Relaxed structures from a DFT study of a C dangling bond (backed by three Si) near the interface of SiO2 on the polar faces of 4H-SiC (model 3)

They can include metastable forms and reference structures, such as a clean host or a free molecule. Learned potentials proposed many of the starting structures, and made any amorphous part.

A reaction's end (C91H9O62Si119, net moment 1 μB), relaxed in r2SCAN:
281
Lattice="11.0972 0 0 -0.4268 11.089 0 -0.2774 0.1456 26.3739" pbc="T T T"
C 4.122 4.493 0.591
C 3.26 7.492 0.585
C 0.034 0.058 0.741
C 8.027 0.79 0.659
C 5.025 1.532 0.691
C 10.127 3.016 0.721
C 7.141 3.777 0.65
C 1.151 5.224 0.735
C 5.502 9.65 0.664
C 1.957 2.189 0.751
C 9.295 5.972 0.782
C 0.328 8.179 0.786
C 8.509 8.986 0.808
C 2.41 10.416 0.835
C 6.298 6.72 0.924
Si 3.713 2.754 1.232
Si 9.766 1.267 1.264
Si 6.736 2.035 1.291
Si 0.722 3.501 1.33
Si 8.848 4.248 1.312
Si 5.844 4.971 1.293
Si 2.864 5.741 1.254
Si 8.037 7.213 1.341
Si 4.99 7.96 1.294
Si 4.185 10.891 1.273
Si -0.107 6.461 1.36
Si 2.021 8.665 1.374
Si 10.225 9.452 1.4
Si 7.169 10.186 1.356
Si 1.62 0.549 1.616
C 9.726 1.278 3.191
C 6.725 2.025 3.186
C 3.719 2.763 3.16
C 0.744 3.502 3.223
C 8.852 4.24 3.207
C 5.856 4.975 3.194
C 2.883 5.732 3.168
C -0.099 6.462 3.244
C 8.02 7.22 3.234
C 5 7.95 3.203
C 7.163 10.164 3.23
C 4.165 10.892 3.191
C 2.034 8.67 3.259
C 10.174 9.429 3.278
C 1.611 0.546 3.405
Si 6.299 0.301 3.838
Si 8.436 2.512 3.828
Si 5.434 3.252 3.817
Si 2.456 4.003 3.822
Si 7.574 5.476 3.832
Si 4.581 6.217 3.825
Si 6.719 8.435 3.843
Si 3.341 1.051 3.88
Si 0.307 1.796 3.9
Si 10.563 4.739 3.855
Si 1.609 6.946 3.865
Si 9.729 7.7 3.878
Si 3.736 9.176 3.861
Si 0.763 9.89 3.942
Si 8.876 10.655 3.866
C 6.3 0.295 5.734
C 8.435 2.513 5.729
C 5.441 3.255 5.717
C 2.461 4.001 5.728
C 10.57 4.741 5.75
C 7.576 5.476 5.73
C 4.585 6.217 5.724
C 6.72 8.429 5.739
C 3.327 1.046 5.768
C 0.318 1.789 5.781
C 1.611 6.951 5.76
C 9.72 7.696 5.769
C 3.737 9.176 5.756
C 0.759 9.902 5.815
C 8.867 10.648 5.76
Si 6.723 2.022 6.348
Si 5.864 4.984 6.346
Si 1.609 0.554 6.403
Si 9.711 1.286 6.381
Si 3.74 2.774 6.367
Si 0.756 3.515 6.383
Si 8.862 4.244 6.354
Si 2.887 5.721 6.373
Si -0.096 6.465 6.388
Si 8.007 7.201 6.366
Si 5.012 7.937 6.369
Si 2.039 8.67 6.409
Si 10.142 9.417 6.412
Si 7.155 10.15 6.368
Si 4.171 10.896 6.382
C 6.721 2.018 8.231
C 3.733 2.772 8.25
C 8.871 4.248 8.237
C 5.862 4.985 8.234
C 1.604 0.554 8.297
C 9.715 1.28 8.258
C 0.761 3.513 8.273
C 2.882 5.724 8.265
C -0.091 6.474 8.279
C 8.013 7.202 8.251
C 5.009 7.933 8.259
C 2.034 8.674 8.299
C 10.144 9.42 8.303
C 7.156 10.14 8.257
C 4.163 10.892 8.264
Si 7.155 3.752 8.836
Si 10.988 0.058 8.932
Si 8.008 0.782 8.864
Si 5.003 1.536 8.873
Si 2.04 2.283 8.92
Si 10.146 3.003 8.876
Si 4.153 4.489 8.889
Si 1.18 5.239 8.914
Si 9.298 5.979 8.882
Si 6.307 6.711 8.87
Si 3.306 7.438 8.923
Si 0.328 8.196 8.947
Si 8.442 8.915 8.921
Si 5.444 9.657 8.886
Si 2.457 10.402 8.918
C 8.001 0.769 10.737
C 7.159 3.754 10.701
C 6.316 6.714 10.749
C 10.982 0.065 10.844
C 4.993 1.535 10.758
C 2.043 2.288 10.829
C 10.147 2.993 10.756
C 4.144 4.489 10.783
C 1.175 5.241 10.815
C 9.316 5.983 10.768
C 3.297 7.433 10.834
C 8.453 8.905 10.836
C 5.441 9.65 10.771
C 2.454 10.406 10.813
C 0.335 8.21 10.868
Si 6.72 2.021 11.288
Si 8.878 4.246 11.314
Si 5.873 4.985 11.312
Si 1.605 0.559 11.443
Si 9.665 1.293 11.431
Si 0.738 3.515 11.416
Si 8.022 7.159 11.441
Si 5.022 7.919 11.395
Si 7.152 10.138 11.392
Si 4.17 10.891 11.395
Si 3.759 2.78 11.471
Si 2.87 5.702 11.479
Si -0.088 6.478 11.468
Si 2.048 8.697 11.496
Si 10.148 9.438 11.519
C 6.715 2.001 13.099
C 8.904 4.257 13.136
C 5.856 4.99 13.129
C 1.606 0.591 13.326
C 0.708 3.52 13.297
C 5.027 7.886 13.269
C 7.139 10.114 13.268
C 4.19 10.887 13.279
C 9.612 1.302 13.357
C 2.864 5.68 13.44
C -0.064 6.49 13.388
C 8.026 7.114 13.369
C 2.08 8.725 13.433
C 3.791 2.785 13.453
C 10.154 9.463 13.483
Si 6.323 0.337 13.779
Si 0.239 1.797 13.848
Si 3.36 1.028 13.923
Si 8.283 2.657 13.866
Si 5.647 3.304 13.897
Si 10.512 4.761 13.89
Si 7.536 5.269 13.888
Si 4.631 6.144 13.868
Si 6.739 8.356 13.852
Si 2.387 3.917 14.048
Si 1.65 6.999 14.04
Si 9.715 7.686 14.023
Si 3.854 9.165 13.969
Si 8.778 10.664 14.004
Si 0.806 9.996 14.073
C 7.164 3.733 15.116
O 6.447 0.559 15.396
O 3.424 0.847 15.546
O 0.093 1.863 15.461
O 10.207 4.823 15.52
O 4.852 5.949 15.48
H 9.702 7.653 15.506
O 6.7 8.256 15.478
O 4.222 9.149 15.602
O 8.457 10.677 15.639
O 2.049 3.637 15.683
O 1.775 7.196 15.678
O 1.015 10.244 15.72
H 7.17 3.727 16.201
Si 1.014 2.645 16.53
Si 5.544 8.75 16.502
Si 7.11 11.104 16.46
Si 2.402 0.166 16.6
Si 10.508 4.877 17.106
Si 4.709 6.05 17.077
Si 1.863 6.749 17.231
O 1.707 1.444 17.346
O 6.296 9.954 17.288
O 7.922 1.199 17.47
O -0.001 3.424 17.52
O 0.585 5.867 17.502
O 3.175 5.863 17.494
O 5.201 7.538 17.517
O 5.521 4.866 17.794
O 2.734 10.521 17.81
O 9.314 5.489 18.019
O 1.828 7.848 18.416
Si 7.613 1.669 18.963
O 7.048 3.181 19.002
Si 5.73 4.096 19.197
Si 9.632 6.254 19.443
O 10.506 7.639 19.423
Si 2.594 10.514 19.423
O 4.475 3.154 19.598
O 6.542 0.679 19.689
Si 0.908 8.212 19.714
O 9.005 1.624 19.791
O 1.164 9.822 19.833
O 3.845 9.594 19.916
O 8.185 6.647 20.03
O 3.079 0.921 20.057
O 10.448 5.146 20.324
O 5.971 5.205 20.346
O 5.896 7.855 20.547
Si 3.856 2.173 20.741
Si 6.779 6.526 20.808
Si 4.783 8.922 21.052
O 1.355 7.614 21.163
Si 6.284 0.6 21.301
Si 9.051 1.711 21.399
O 5.033 1.549 21.666
O 2.928 3.055 21.716
O 9.399 3.214 21.842
Si 10.377 4.498 21.804
O 5.581 10.159 21.755
O 10.129 0.681 22.009
O 7.605 1.238 21.988
O 2.776 5.699 22.121
O 3.809 8.121 22.053
Si 2.453 7.28 22.305
O 0.7 4.109 22.441
O 7.119 6.326 22.385
Si 2.302 4.234 22.619
O 9.705 5.629 22.724
O 8.8 9.612 23.246
Si 8.305 5.963 23.419
Si 9.506 11.059 23.439
O 1.977 7.639 23.852
O -0.123 11.048 24.111
O 2.736 4.12 24.192
O 8.647 7.253 24.314
O 7.929 4.769 24.42
Si 8.081 8.737 24.406
O 8.998 0.804 24.453
O 6.474 8.703 24.465
O 5.32 4.195 24.58
O 7.092 2.411 24.659
O 3.974 6.387 24.739
H 6.151 6.451 24.715
O 3.96 9.096 24.679
O 5.9 11.135 24.672
Si 3.129 7.742 25.048
Si 3.918 4.804 25.093
Si 7.566 0.985 25.181
Si 6.796 3.887 25.161
Si 5.376 9.684 25.178
H 6.406 6.506 25.413
Si 0.824 0.4 25.562
O 1.366 1.972 25.705
O 8.567 9.417 25.785
O 1.744 10.548 25.784
H 4.751 1.66 25.965
H 9.883 3.189 25.996
H 0.817 5.361 26.01
H 9.055 6.135 26.067
H 0.053 8.338 26.062

A reaction's end (C91H9O62Si119, net moment 1 μB), relaxed in r2SCAN:
281
Lattice="11.0972 0 0 -0.4268 11.089 0 -0.2774 0.1456 26.3739" pbc="T T T"
C 4.116 4.496 0.601
C 3.259 7.494 0.591
C 0.031 0.057 0.743
C 8.023 0.792 0.664
C 5.022 1.531 0.694
C 10.123 3.016 0.722
C 7.133 3.774 0.665
C 1.146 5.225 0.737
C 5.498 9.651 0.672
C 1.953 2.189 0.751
C 9.29 5.973 0.786
C 6.302 6.716 0.759
C 0.326 8.178 0.788
C 8.504 8.986 0.814
C 2.407 10.415 0.838
Si 3.709 2.755 1.235
Si 9.764 1.267 1.267
Si 6.732 2.034 1.3
Si 0.719 3.502 1.33
Si 8.844 4.247 1.315
Si 5.844 4.986 1.296
Si 2.857 5.743 1.259
Si 8.021 7.208 1.338
Si 5.002 7.947 1.294
Si 4.181 10.89 1.279
Si -0.112 6.461 1.362
Si 2.019 8.664 1.376
Si 10.222 9.451 1.402
Si 7.166 10.188 1.361
Si 1.617 0.549 1.617
C 9.724 1.278 3.194
C 6.722 2.025 3.191
C 3.717 2.763 3.163
C 0.741 3.501 3.224
C 8.85 4.239 3.21
C 5.854 4.982 3.188
C 2.879 5.732 3.172
C -0.102 6.462 3.246
C 8.011 7.219 3.225
C 5.003 7.944 3.193
C 7.16 10.165 3.233
C 4.163 10.891 3.194
C 2.033 8.669 3.261
C 10.171 9.428 3.279
C 1.609 0.545 3.407
Si 6.296 0.301 3.842
Si 8.434 2.512 3.831
Si 5.432 3.258 3.815
Si 2.453 4.003 3.824
Si 7.572 5.477 3.832
Si 4.579 6.217 3.826
Si 6.718 8.434 3.843
Si 3.339 1.05 3.882
Si 0.305 1.795 3.902
Si 10.56 4.739 3.856
Si 1.605 6.946 3.868
Si 9.721 7.698 3.875
Si 3.738 9.171 3.858
Si 0.761 9.889 3.943
Si 8.874 10.655 3.868
C 6.298 0.295 5.737
C 8.434 2.513 5.731
C 5.44 3.256 5.716
C 2.459 4.001 5.729
C 7.575 5.476 5.73
C 4.584 6.217 5.724
C 6.718 8.428 5.738
C 3.326 1.046 5.769
C 0.317 1.788 5.782
C 10.569 4.74 5.751
C 1.608 6.951 5.761
C 9.717 7.696 5.767
C 3.737 9.174 5.754
C 0.758 9.902 5.816
C 8.866 10.648 5.761
Si 6.721 2.023 6.348
Si 5.863 4.984 6.347
Si 1.608 0.554 6.404
Si 9.71 1.285 6.382
Si 3.739 2.774 6.367
Si 0.755 3.514 6.383
Si 8.861 4.244 6.355
Si 2.885 5.721 6.373
Si -0.098 6.465 6.387
Si 8.005 7.201 6.366
Si 5.012 7.936 6.369
Si 2.038 8.67 6.409
Si 10.14 9.416 6.411
Si 7.154 10.149 6.369
Si 4.169 10.895 6.382
C 6.72 2.018 8.231
C 3.733 2.772 8.25
C 8.87 4.247 8.238
C 5.862 4.984 8.234
C 1.604 0.553 8.298
C 9.715 1.279 8.258
C 0.76 3.513 8.273
C 2.882 5.723 8.265
C -0.091 6.474 8.278
C 8.012 7.202 8.251
C 5.009 7.932 8.259
C 2.034 8.674 8.299
C 10.143 9.419 8.302
C 7.156 10.14 8.257
C 4.162 10.891 8.264
Si 7.155 3.752 8.837
Si 10.988 0.057 8.932
Si 8.007 0.781 8.864
Si 5.003 1.536 8.873
Si 2.04 2.282 8.92
Si 10.145 3.002 8.876
Si 4.152 4.488 8.889
Si 1.18 5.238 8.914
Si 9.298 5.978 8.882
Si 6.307 6.711 8.87
Si 3.306 7.437 8.923
Si 0.328 8.195 8.947
Si 8.442 8.914 8.921
Si 5.444 9.656 8.886
Si 2.457 10.401 8.918
C 8.002 0.769 10.737
C 7.16 3.753 10.701
C 6.316 6.714 10.749
C -0.115 0.064 10.844
C 4.994 1.534 10.758
C 2.044 2.287 10.829
C 10.147 2.992 10.756
C 4.145 4.489 10.783
C 1.175 5.241 10.814
C 9.316 5.982 10.768
C 3.298 7.432 10.834
C 8.454 8.904 10.836
C 5.442 9.649 10.771
C 2.454 10.405 10.814
C 0.335 8.209 10.868
Si 6.721 2.021 11.288
Si 8.879 4.245 11.314
Si 5.874 4.984 11.311
Si 1.606 0.558 11.443
Si 9.666 1.292 11.431
Si 0.739 3.514 11.415
Si 8.022 7.158 11.44
Si 5.023 7.919 11.394
Si 7.153 10.137 11.392
Si 4.171 10.89 11.395
Si 3.76 2.779 11.47
Si 2.871 5.701 11.478
Si -0.087 6.478 11.467
Si 2.049 8.696 11.496
Si 10.148 9.437 11.519
C 6.716 2 13.099
C 8.906 4.257 13.137
C 5.857 4.989 13.128
C 1.608 0.59 13.327
C 0.71 3.519 13.296
C 5.029 7.885 13.268
C 7.141 10.113 13.267
C 4.192 10.886 13.28
C 9.614 1.301 13.357
C 2.865 5.679 13.438
C -0.062 6.489 13.388
C 8.028 7.113 13.369
C 2.082 8.724 13.433
C 3.793 2.784 13.452
C 10.156 9.462 13.484
Si 6.325 0.336 13.78
Si 0.241 1.796 13.848
Si 3.362 1.027 13.922
Si 8.285 2.656 13.866
Si 5.649 3.304 13.896
Si 10.515 4.76 13.889
Si 7.537 5.269 13.887
Si 4.633 6.143 13.864
Si 6.741 8.355 13.851
Si 2.39 3.916 14.047
Si 1.651 6.997 14.04
Si 9.716 7.685 14.022
Si 3.855 9.164 13.969
Si 8.779 10.662 14.004
Si 0.808 9.995 14.073
C 7.166 3.732 15.115
O 6.45 0.557 15.397
O 3.428 0.847 15.546
O 0.096 1.862 15.461
O 10.218 4.821 15.52
O 4.852 5.95 15.476
H 9.703 7.651 15.505
O 6.703 8.254 15.477
O 4.224 9.145 15.604
O 8.46 10.674 15.639
O 2.053 3.636 15.682
O 1.776 7.194 15.678
O 1.02 10.242 15.72
H 7.172 3.725 16.201
Si 1.02 2.642 16.528
Si 5.547 8.746 16.502
Si 7.113 11.1 16.46
Si 2.408 0.165 16.599
Si 10.52 4.874 17.105
Si 4.713 6.045 17.072
Si 1.869 6.75 17.232
O 1.711 1.442 17.346
O 6.298 9.951 17.288
O 7.925 1.194 17.472
O 0.009 3.422 17.521
O 0.594 5.866 17.509
O 3.18 5.862 17.494
O 5.21 7.531 17.516
O 5.52 4.852 17.778
O 2.74 10.525 17.811
O 9.325 5.483 18.015
O 1.839 7.85 18.416
Si 7.616 1.665 18.965
O 7.049 3.176 19.001
Si 5.732 4.094 19.187
Si 9.628 6.27 19.429
O 10.515 7.646 19.412
Si 2.593 10.524 19.424
O 4.478 3.158 19.602
O 6.546 0.675 19.692
Si 0.915 8.217 19.711
O 9.007 1.623 19.794
O 1.164 9.828 19.829
O 3.842 9.607 19.924
O 8.17 6.694 19.958
O 3.075 0.931 20.059
O 5.975 5.217 20.32
O 10.41 5.175 20.353
O 5.886 7.864 20.535
Si 3.859 2.177 20.746
Si 6.785 6.543 20.763
Si 4.78 8.929 21.054
O 1.358 7.621 21.163
Si 6.287 0.599 21.304
Si 9.051 1.711 21.402
O 5.035 1.547 21.666
O 2.94 3.06 21.73
O 9.393 3.215 21.846
Si 10.365 4.503 21.823
O 5.584 10.159 21.762
O 10.131 0.684 22.014
O 7.607 1.237 21.991
O 2.779 5.704 22.119
O 3.81 8.126 22.059
O 7.175 6.33 22.322
Si 2.455 7.284 22.306
O 0.703 4.107 22.423
Si 2.301 4.24 22.619
O 9.71 5.599 22.794
O 8.766 9.632 23.252
Si 8.29 5.977 23.428
Si 9.5 11.067 23.445
O 1.981 7.635 23.856
O -0.13 11.035 24.115
O 2.719 4.141 24.199
H 6.085 6.508 24.331
O 8.64 7.27 24.315
Si 8.068 8.748 24.417
O 9.007 0.825 24.461
O 7.867 4.829 24.461
O 6.459 8.677 24.503
O 5.3 4.186 24.601
O 7.1 2.423 24.661
O 3.954 9.104 24.685
O 5.918 11.128 24.669
O 3.988 6.395 24.756
Si 3.904 4.809 25.107
Si 3.126 7.748 25.056
Si 7.57 0.994 25.186
Si 6.776 3.888 25.183
Si 5.369 9.691 25.191
Si 0.82 0.396 25.564
O 1.363 1.968 25.705
O 8.556 9.432 25.79
O 1.741 10.546 25.786
H 4.749 1.659 25.969
H 9.879 3.188 25.997
H 0.813 5.364 26.012
H 6.054 6.849 26.031
H 9.048 6.131 26.071
H 0.05 8.338 26.064

A reaction's end (C91H7O62Si119, net moment 1 μB), relaxed in r2SCAN:
279
Lattice="11.0972 0 0 -0.4268 11.089 0 -0.2774 0.1456 26.3739" pbc="T T T"
C 4.119 4.497 0.593
C 3.266 7.489 0.58
C 0.033 0.055 0.74
C 8.028 0.789 0.662
C 5.025 1.528 0.687
C 1.953 2.186 0.739
C 10.125 3.014 0.718
C 7.134 3.765 0.662
C 1.151 5.223 0.733
C 5.502 9.651 0.671
C 9.296 5.968 0.777
C 0.328 8.176 0.782
C 8.507 8.988 0.808
C 2.41 10.413 0.832
C 6.298 6.716 0.892
Si 3.71 2.753 1.222
Si 9.767 1.265 1.265
Si 6.734 2.028 1.297
Si 0.722 3.5 1.324
Si 8.845 4.245 1.31
Si 5.841 4.973 1.285
Si 2.863 5.742 1.254
Si 8.034 7.21 1.321
Si 4.994 7.955 1.292
Si 4.183 10.889 1.273
Si -0.107 6.459 1.357
Si 2.022 8.661 1.365
Si 10.225 9.449 1.398
Si 7.169 10.186 1.361
Si 1.62 0.547 1.61
C 9.725 1.278 3.191
C 6.723 2.022 3.188
C 3.718 2.762 3.154
C 0.743 3.5 3.219
C 8.851 4.239 3.205
C 5.855 4.978 3.189
C 2.881 5.732 3.168
C -0.1 6.461 3.241
C 8.016 7.219 3.222
C 5 7.948 3.199
C 7.162 10.164 3.232
C 4.164 10.892 3.19
C 2.034 8.669 3.253
C 10.173 9.428 3.275
C 1.61 0.546 3.401
Si 6.297 0.299 3.84
Si 8.435 2.511 3.827
Si 5.432 3.253 3.811
Si 2.455 4.003 3.818
Si 7.573 5.476 3.826
Si 4.58 6.217 3.823
Si 6.719 8.434 3.84
Si 3.339 1.05 3.877
Si 0.307 1.795 3.898
Si 10.562 4.738 3.851
Si 1.607 6.945 3.863
Si 9.726 7.698 3.872
Si 3.735 9.175 3.857
Si 0.763 9.889 3.938
Si 8.875 10.654 3.865
C 6.298 0.295 5.734
C 8.434 2.513 5.728
C 5.439 3.256 5.713
C 2.459 4.001 5.725
C 10.569 4.74 5.747
C 7.575 5.477 5.725
C 4.584 6.217 5.722
C 6.719 8.428 5.735
C 3.326 1.047 5.765
C 0.318 1.789 5.779
C 1.609 6.952 5.757
C 9.718 7.696 5.764
C 3.736 9.176 5.753
C 0.758 9.902 5.812
C 8.866 10.648 5.758
Si 6.721 2.023 6.345
Si 5.863 4.984 6.343
Si 1.608 0.554 6.4
Si 9.71 1.286 6.379
Si 3.738 2.775 6.364
Si 0.755 3.515 6.38
Si 8.861 4.244 6.351
Si 2.885 5.721 6.37
Si -0.098 6.465 6.384
Si 8.005 7.201 6.363
Si 5.011 7.937 6.366
Si 2.038 8.67 6.406
Si 10.141 9.416 6.408
Si 7.154 10.149 6.366
Si 4.169 10.896 6.379
C 6.719 2.019 8.229
C 3.732 2.773 8.247
C 8.869 4.248 8.234
C 5.861 4.986 8.231
C 8.012 7.203 8.248
C 1.603 0.555 8.294
C 9.714 1.281 8.255
C 0.76 3.514 8.27
C 2.881 5.724 8.262
C -0.092 6.475 8.276
C 5.008 7.933 8.256
C 2.033 8.675 8.296
C 10.143 9.42 8.299
C 7.155 10.141 8.254
C 4.161 10.892 8.262
Si 7.154 3.753 8.834
Si 10.987 0.058 8.929
Si 8.006 0.782 8.861
Si 5.002 1.537 8.87
Si 2.038 2.284 8.917
Si 10.144 3.004 8.873
Si 4.151 4.49 8.886
Si 1.179 5.239 8.911
Si 9.297 5.979 8.88
Si 6.306 6.712 8.867
Si 3.305 7.439 8.921
Si 0.327 8.196 8.944
Si 8.441 8.916 8.919
Si 5.443 9.658 8.883
Si 2.456 10.403 8.916
C 7.999 0.77 10.734
C 7.158 3.755 10.698
C 6.314 6.715 10.746
C 10.98 0.066 10.841
C 4.992 1.536 10.755
C 2.042 2.29 10.826
C 10.145 2.994 10.753
C 4.143 4.491 10.78
C 1.173 5.243 10.812
C 9.315 5.984 10.766
C 3.296 7.434 10.832
C 8.452 8.906 10.834
C 5.44 9.651 10.769
C 2.452 10.407 10.811
C 0.333 8.211 10.866
Si 6.719 2.023 11.285
Si 8.877 4.247 11.312
Si 5.872 4.986 11.309
Si 1.603 0.561 11.441
Si 9.664 1.294 11.428
Si 0.736 3.517 11.414
Si 8.02 7.16 11.438
Si 5.02 7.92 11.393
Si 7.151 10.139 11.389
Si 4.168 10.893 11.392
Si 3.758 2.781 11.468
Si 2.869 5.703 11.476
Si -0.089 6.48 11.466
Si 2.047 8.699 11.494
Si 10.146 9.439 11.517
C 6.713 2.002 13.096
C 8.903 4.259 13.134
C 5.854 4.992 13.126
C 1.604 0.594 13.325
C 0.706 3.523 13.295
C 5.025 7.887 13.268
C 7.137 10.115 13.265
C 4.188 10.889 13.276
C 9.61 1.304 13.354
C 3.789 2.787 13.45
C 2.863 5.682 13.438
C -0.065 6.492 13.388
C 8.025 7.115 13.367
C 2.078 8.727 13.43
C 10.152 9.465 13.482
Si 6.32 0.339 13.775
Si 0.237 1.8 13.846
Si 6.737 8.358 13.849
Si 3.359 1.03 13.92
Si 8.281 2.659 13.863
Si 5.645 3.305 13.894
Si 10.51 4.764 13.89
Si 7.534 5.271 13.885
Si 4.631 6.144 13.867
Si 2.386 3.92 14.045
Si 1.649 7.001 14.039
Si 9.713 7.688 14.021
Si 3.852 9.167 13.966
Si 8.775 10.666 14.002
Si 0.805 9.998 14.072
C 7.162 3.734 15.113
O 6.441 0.56 15.393
O 3.422 0.851 15.544
O 0.089 1.87 15.459
O 10.205 4.828 15.521
O 4.854 5.944 15.479
H 9.696 7.656 15.504
O 6.698 8.258 15.476
O 4.22 9.151 15.6
O 8.453 10.682 15.638
O 2.047 3.642 15.68
O 1.778 7.201 15.676
O 1.014 10.248 15.719
H 7.168 3.728 16.199
Si 1.012 2.651 16.527
Si 5.542 8.751 16.499
Si 7.104 11.107 16.457
Si 2.401 0.172 16.599
Si 10.509 4.885 17.107
Si 4.709 6.047 17.077
Si 1.866 6.755 17.23
O 1.704 1.45 17.343
O 6.293 9.956 17.286
O 7.909 1.205 17.466
O 0.001 3.433 17.519
O 0.584 5.879 17.5
O 3.174 5.861 17.491
O 5.199 7.537 17.512
O 5.518 4.867 17.804
O 2.732 10.534 17.813
O 9.319 5.494 18.028
O 1.839 7.852 18.419
Si 7.61 1.669 18.964
O 7.049 3.183 19.013
Si 5.735 4.104 19.211
Si 9.635 6.266 19.449
O 10.519 7.645 19.429
Si 2.595 10.531 19.427
O 4.478 3.171 19.63
O 6.538 0.683 19.692
Si 0.922 8.216 19.719
O 9.007 1.607 19.783
O 1.171 9.827 19.839
O 3.85 9.618 19.917
O 8.189 6.674 20.026
O 3.077 0.937 20.064
O 10.434 5.163 20.347
O 5.99 5.216 20.353
O 5.892 7.871 20.51
Si 3.858 2.179 20.764
Si 6.781 6.553 20.798
Si 4.792 8.935 21.041
O 1.372 7.617 21.168
Si 6.29 0.602 21.305
Si 9.066 1.686 21.39
O 5.036 1.543 21.68
O 2.93 3.047 21.756
O 9.438 3.179 21.836
Si 10.37 4.494 21.816
O 5.597 10.159 21.757
O 10.13 0.642 22.001
O 7.614 1.239 21.986
O 3.827 8.132 22.048
O 2.82 5.697 22.084
Si 2.485 7.272 22.294
O 0.709 4.154 22.445
O 7.109 6.393 22.38
Si 2.311 4.257 22.623
O 9.649 5.571 22.759
O 8.718 9.633 23.258
Si 8.265 5.996 23.43
Si 9.495 11.047 23.443
O 2.029 7.585 23.856
O -0.132 11.002 24.113
O 2.718 4.202 24.206
O 8.684 7.273 24.311
Si 8.055 8.728 24.428
O 9.035 0.839 24.461
O 7.796 4.889 24.482
O 5.289 4.14 24.594
O 6.453 8.583 24.557
O 7.125 2.419 24.659
O 3.961 9.119 24.68
O 5.979 11.081 24.655
O 4.105 6.418 24.766
Si 3.18 7.733 25.046
Si 3.932 4.834 25.101
Si 7.595 0.986 25.183
Si 6.765 3.877 25.183
Si 5.391 9.66 25.194
Si 0.818 0.389 25.556
O 1.357 1.965 25.693
O 8.549 9.443 25.786
O 1.743 10.548 25.781
H 4.755 1.655 25.962
H 9.881 3.183 25.993
H 0.821 5.363 26.008
H 9.059 6.125 26.063
H 0.05 8.334 26.058
